Relaxed structures: amorphous Fe65B28Ni7

A learned potential made each cell by melting and quenching, and DFT then relaxed it at 0 K.

A cell of the glass, with its volume free (28 B, 65 Fe and 7 Ni atoms), relaxed in r2SCAN:
100
Lattice="9.9618 0 0 0 9.9618 0 0 0 9.9618" pbc="T T T"
Fe 6.782 6.33 0.075
B 4.684 7.087 0.069
Fe 4.073 9.092 0.152
B 7.683 1.788 0.322
Fe 6.496 3.653 0.437
Fe 9.345 3.451 0.505
Fe 4.081 3.082 0.784
B 2.155 8.856 1.026
Fe 7.935 9.875 1.103
B 2.028 3.684 1.206
Fe 5.64 0.999 1.432
B 9.14 1.554 1.427
Fe 5.949 8.29 1.441
Fe 0.393 9.825 1.508
Ni 2.913 0.75 1.613
Fe 3.048 5.487 1.571
Fe 8.503 7.633 1.601
Fe 0.911 7.38 1.734
Fe 0.601 4.99 1.904
Fe 7.96 5.112 1.917
Fe 5.432 5.916 1.956
Fe 7.596 2.47 2.338
Fe 3.433 7.8 2.315
Fe 0.868 2.292 2.351
B 4.266 1.962 2.695
Fe 5.511 3.635 2.733
B 7.248 7.105 3.048
Fe 2.854 3.578 3.074
Fe 7.002 9.429 3.329
B 5.903 1.641 3.427
B 2.83 1.483 3.543
Fe 4.479 9.883 3.472
B 1.368 7.67 3.574
Fe 9.322 8.694 3.632
Fe 1.628 9.792 3.585
Fe 9.351 3.817 3.816
Fe 9.285 6.265 3.785
Fe 9.078 1.236 3.85
Fe 1.751 5.589 3.919
Fe 6.762 5.3 4.008
Fe 5.399 7.573 3.964
Fe 4.254 5.362 4.268
Fe 7.164 2.784 4.721
Ni 3.02 8.072 4.702
Fe 4.399 2.6 4.759
Fe 1.527 2.364 4.877
Fe 6.097 0.587 5.236
B 2.853 4.052 5.239
Fe 7.638 7.555 5.187
B 8.182 9.609 5.181
Fe 0.733 7.497 5.404
Fe 3.105 0.5 5.522
Fe 0.34 0.316 5.66
B 4.214 6.905 5.679
B 6.082 4.212 5.828
Fe 8.096 4.988 5.831
B 0.335 5.284 5.833
Fe 2.48 6.06 6.11
Fe 9.565 2.892 6.237
Fe 4.914 8.778 6.199
Fe 5.974 6.322 6.319
B 3.133 2.547 6.427
B 9.189 6.556 6.393
Fe 8.018 1.157 6.589
B 7.491 3.272 6.697
B 7.098 9.038 6.673
Fe 4.223 4.471 6.816
Fe 9.157 8.607 6.817
Fe 5.566 2.383 6.937
Ni 1.644 4.014 6.991
Fe 2.023 8.746 7.1
B 6.067 0.291 7.391
Fe 1.506 1.517 7.393
Fe 3.946 0.389 7.801
Fe 0.838 6.628 7.831
Fe 3.873 7.197 7.81
Fe 9.282 4.749 7.871
B 0.271 9.89 7.874
Fe 6.58 4.657 8.006
Fe 7.849 6.977 7.957
B 2.708 5.46 8.119
Fe 3.376 2.799 8.444
B 0.378 3.016 8.441
B 5.656 6.43 8.388
Ni 8.025 2.713 8.518
Fe 5.895 8.479 8.641
Fe 7.868 9.848 8.589
B 5.225 3.41 8.79
Fe 5.791 1.432 9.142
Ni 1.917 9.833 9.286
Fe 9.699 1.172 9.381
Ni 1.527 4.59 9.443
Fe 4.307 5.15 9.415
Fe 9.816 8.426 9.414
B 8.002 4.745 9.521
B 3.694 1.173 9.735
Fe 2.366 7.132 9.724
B 7.639 8.193 9.822
Ni 9.46 6.041 9.948
Fe 1.729 2.166 9.952

A cell of the glass, with its volume free (28 B, 65 Fe and 7 Ni atoms), relaxed in r2SCAN:
100
Lattice="9.9434 0 0 0 9.9434 0 0 0 9.9434" pbc="T T T"
Fe 8.23 3.804 0.006
Fe 2.317 8.057 0.101
Fe 5.909 4.529 0.153
Fe 7.669 1.249 0.378
Fe 0.578 1.627 0.514
Fe 5.217 1.585 0.49
Fe 3.799 5.889 0.451
Fe 5.954 7.103 0.546
B 3.894 9.755 0.897
Fe 9.726 5.572 0.951
Fe 1.927 4.162 1.238
B 1.852 6.307 1.163
B 0.019 3.461 1.312
Fe 9.259 9.613 1.3
B 6.856 3.08 1.439
Ni 8.23 7.511 1.377
Fe 6.214 9.385 1.424
Fe 3.206 1.934 1.606
Fe 1.884 9.865 1.731
Fe 7.314 5.272 1.92
Fe 4.013 7.86 1.934
B 5.145 5.9 2.195
Fe 0.675 7.793 2.162
Ni 8.756 2.18 2.331
Fe 5.059 3.826 2.383
B 7.816 0.442 2.602
Fe 6.159 1.621 2.706
B 1.1 5.795 2.694
B 3.056 3.643 2.834
Ni 3.151 5.672 2.842
Fe 4.2 0.066 2.939
Fe 1.243 2.338 2.951
Fe 6.383 7.362 2.967
Fe 9.732 4.311 3.159
Fe 8.891 6.472 3.45
Fe 0.092 0.365 3.647
Fe 7.505 3.586 3.691
B 2.274 0.63 3.818
Fe 2.358 8.483 3.756
Fe 8.188 8.769 3.782
Fe 3.674 2.229 4.101
B 0.217 8.216 4.143
Ni 1.896 4.22 4.353
Fe 6.371 5.48 4.36
B 5.259 1.048 4.483
B 5.714 2.758 4.499
Fe 4.29 7.055 4.525
Fe 5.841 9.054 4.504
Fe 7.465 1.048 4.728
Fe 1.286 6.52 4.702
Ni 4.367 4.416 4.766
B 7.286 7.237 4.892
Fe 9.439 2.506 5.115
Fe 8.84 5.043 5.407
Fe 1.783 1.899 5.47
Fe 3.683 9.83 5.463
B 9.023 9.782 5.609
Fe 1.187 9.449 5.672
Fe 9.169 7.476 5.815
B 2.739 7.837 5.788
B 2.997 3.587 5.885
Ni 6.88 3.48 6.029
B 5.13 5.801 6.075
Fe 5.596 1.326 6.448
Fe 3.114 5.709 6.5
Fe 7.239 8.805 6.475
Fe 1.011 4.235 6.617
Fe 7.059 6.145 6.753
Fe 4.707 7.973 6.815
B 2.596 0.856 7.004
Fe 1.233 6.986 7.129
Fe 8.088 1.071 7.231
Fe 4.87 3.84 7.26
Fe 8.729 3.49 7.387
B 4.127 0.159 7.559
Fe 9.649 9.078 7.563
Fe 0.696 1.384 7.741
Fe 2.651 2.875 7.693
B 8.373 7.467 7.819
Fe 2.306 8.935 7.758
Ni 9.446 5.647 7.973
B 6.896 4.552 8.157
B 6.424 7.723 8.232
B 4.589 1.826 8.3
Fe 5.084 6.009 8.269
B 3.215 7.034 8.322
Fe 6.011 0.098 8.473
Fe 6.582 2.571 8.543
B 8.935 2.132 8.899
Fe 1.933 5.531 8.969
Fe 0.534 3.648 9.123
B 9.279 0.417 9.173
Fe 4.482 8.472 9.217
Fe 2.929 0.794 9.29
Fe 7.653 6.181 9.292
Fe 7.825 8.84 9.302
B 0.987 9.678 9.419
Fe 0.046 7.591 9.479
Fe 3.958 3.498 9.555
B 2.173 2.635 9.778

A cell of the glass, with its volume free (28 B, 65 Fe and 7 Ni atoms), relaxed in r2SCAN:
100
Lattice="9.973 0 0 0 9.973 0 0 0 9.973" pbc="T T T"
B 4.322 4.875 0.039
Fe 8.304 1.488 0.209
Fe 2.323 4.278 0.211
B 3.414 6.3 0.151
Fe 2.429 9.28 0.447
Ni 0.264 8.265 0.632
B 4.479 0.121 0.798
Fe 4.545 3.07 0.829
Fe 7.747 7.391 0.823
Fe 4.638 7.922 0.936
Fe 6.767 9.682 1.035
Fe 6.82 3.187 1.142
Fe 1.186 1.863 1.24
Fe 9.807 5.719 1.342
B 5.52 1.343 1.607
Fe 5.898 5.498 1.62
Fe 9.286 0.096 1.79
Fe 2.179 7.093 1.802
B 7.927 4.955 1.926
B 2.892 2.985 1.972
Fe 8.95 3.037 2.097
Fe 3.542 4.979 2.216
B 6.207 7.706 2.22
Fe 1.205 4.04 2.388
B 3.335 8.729 2.409
Fe 3.285 1.013 2.458
Fe 1.448 9.467 2.748
Fe 9.704 7.67 2.833
Fe 5.234 9.551 2.861
Fe 7.267 1.392 2.955
Fe 4.964 2.631 3.192
Fe 7.635 8.899 3.227
Fe 4.386 7.047 3.268
Fe 7.517 6.483 3.439
B 5.122 4.885 3.505
Fe 0.253 1.764 3.635
Fe 6.902 3.944 3.57
Fe 9.204 4.689 3.831
Fe 1.7 5.894 3.796
B 9.734 9.614 3.956
Fe 2.572 2.802 4.133
B 8.458 2.733 4.231
B 3.7 5.277 4.384
Ni 3.478 9.159 4.434
B 1.028 4.104 4.511
B 9.442 6.562 4.498
B 6.325 2.061 4.822
Fe 1.183 7.973 4.802
Fe 6.187 9.833 5.032
Ni 5.755 5.896 5.103
B 5.082 8.033 5.059
Fe 1.55 0.553 5.206
Fe 8.448 0.885 5.213
B 6.782 7.771 5.176
Fe 8.76 8.29 5.221
Fe 4.07 1.425 5.503
Fe 4.873 3.703 5.67
Fe 3.444 6.89 5.709
Fe 0.064 2.933 5.82
Fe 7.491 3.499 5.933
Fe 2.522 4.541 5.933
Fe 0.312 5.613 6.009
B 2.458 8.775 6.167
Fe 7.923 6.26 6.274
Fe 4.445 9.275 6.817
B 0.688 1.212 6.947
Fe 6.192 1.474 6.886
Fe 7.431 9.033 7.047
Fe 0.113 9.197 6.956
Fe 2.424 2.392 7.128
Fe 5.62 7.217 7.057
Ni 1.591 7.251 7.212
Ni 6.236 4.924 7.478
Fe 8.669 1.415 7.565
Fe 8.899 4.322 7.636
Fe 2.373 0.028 7.772
B 4.162 1.268 7.785
B 0.345 2.678 7.877
Fe 3.654 5.485 7.899
Fe 1.306 4.594 7.976
Fe 9.339 6.984 8.205
Ni 4.552 3.24 8.25
B 7.318 7.224 8.508
Fe 3.534 7.811 8.536
Fe 7.128 2.944 8.587
B 7.179 0.569 8.657
B 1.044 8.516 8.776
Fe 5.941 8.824 8.969
B 4.09 9.817 9.019
B 1.522 2.705 9.133
Fe 8.603 9.091 9.14
Fe 0.545 0.729 9.155
B 9.866 5.329 9.298
Fe 5.556 6.423 9.33
Fe 5.55 1.314 9.448
B 5.857 4.32 9.524
Ni 1.524 6.56 9.472
Fe 3.091 1.612 9.672
Fe 7.773 5.267 9.659
Fe 9.67 3.354 9.796

A cell of the glass, with its volume free (28 B, 65 Fe and 7 Ni atoms), relaxed in r2SCAN:
100
Lattice="9.9756 0 0 0 9.9756 0 0 0 9.9756" pbc="T T T"
B 7.931 1.933 0.008
B 3.002 9.376 0.104
Fe 4.324 3.106 0.309
Fe 5.224 9.017 0.346
Fe 3.994 7.075 0.421
Fe 9.021 3.711 0.47
B 1.019 4.634 0.619
Ni 9.819 9.027 0.815
Fe 9.688 6.383 0.883
B 0.791 2.827 1.033
Fe 1.875 0.993 1.059
Fe 7.233 0.246 1.181
Fe 7.668 7.895 1.549
Fe 4.621 1.03 1.593
Fe 9.227 1.414 1.592
Ni 6.683 2.73 1.577
Fe 4.926 5.097 1.679
Fe 7.545 5.261 1.656
B 5.68 7.138 1.694
Fe 2.536 3.62 1.842
B 0.96 7.764 2.01
Fe 2.878 8.739 2.016
Ni 2.193 6.137 2.11
B 8.815 9.565 2.477
Fe 0.303 4.704 2.576
Fe 5.479 8.989 2.852
Fe 0.873 2.362 3.094
Fe 4.51 3.036 3.068
Fe 0.93 9.691 3.059
Fe 8.552 3.156 3.191
Fe 2.872 1.235 3.335
B 3.387 4.889 3.322
Fe 4.214 6.88 3.319
Fe 6.745 6.654 3.407
Fe 9.406 7.093 3.429
Fe 6.744 1.413 3.52
B 8.389 5.222 3.489
B 1.717 7.758 3.646
B 4.761 0.875 3.836
Fe 6.454 4.128 3.764
Ni 7.645 9.014 3.931
Fe 9.169 0.907 4.145
Fe 3.521 8.914 4.463
Fe 2.261 3.573 4.668
Fe 1.945 5.964 4.825
Fe 9.811 4.609 4.863
B 9.968 2.615 4.971
Ni 4.443 4.958 5.088
B 7.921 7.481 5.069
Fe 1.495 1.19 5.27
Fe 5.785 7.614 5.33
Ni 0.281 8.794 5.325
Fe 5.769 9.929 5.326
B 7.642 0.744 5.378
B 3.706 0.86 5.353
Fe 5.211 2.419 5.372
Fe 7.593 5.506 5.352
B 2.036 7.915 5.436
Fe 7.954 2.972 5.717
B 6.14 4.211 5.957
Fe 3.735 6.957 6.44
Fe 7.953 8.958 6.43
B 0.753 5.326 6.547
B 5.715 5.893 6.507
Fe 9.256 6.77 6.484
B 4.514 8.811 6.475
Fe 9.491 0.955 6.672
Fe 2.445 9.616 6.703
Fe 3.085 2.418 6.775
B 9.066 4.658 6.762
B 7.119 7.059 6.828
Fe 0.6 3.185 6.882
Fe 6.981 1.233 7.231
Fe 2.599 4.881 7.188
Fe 4.71 0.674 7.321
Fe 1.374 7.279 7.348
B 9.753 8.768 7.357
B 1.476 1.415 7.653
Fe 5.539 3.22 7.679
Fe 7.339 5.196 7.7
Ni 6.154 8.585 7.923
Fe 8.385 3.078 8.181
B 3.644 3.588 8.437
Fe 4.799 5.513 8.445
B 3.012 6.613 8.434
Fe 3.663 8.523 8.387
Fe 0.149 5.279 8.631
Fe 1.152 9.519 8.706
Fe 8.362 0.052 8.82
Fe 8.66 7.495 8.753
Fe 3.254 1.195 9.017
Fe 1.704 3.209 9.113
Fe 0.09 1.589 9.279
Fe 5.998 1.409 9.381
B 8.194 5.498 9.595
Fe 6.587 4.061 9.684
B 7.139 8.656 9.685
Fe 2.854 5.128 9.804
Fe 6.432 6.67 9.772
Fe 1.644 7.497 9.895
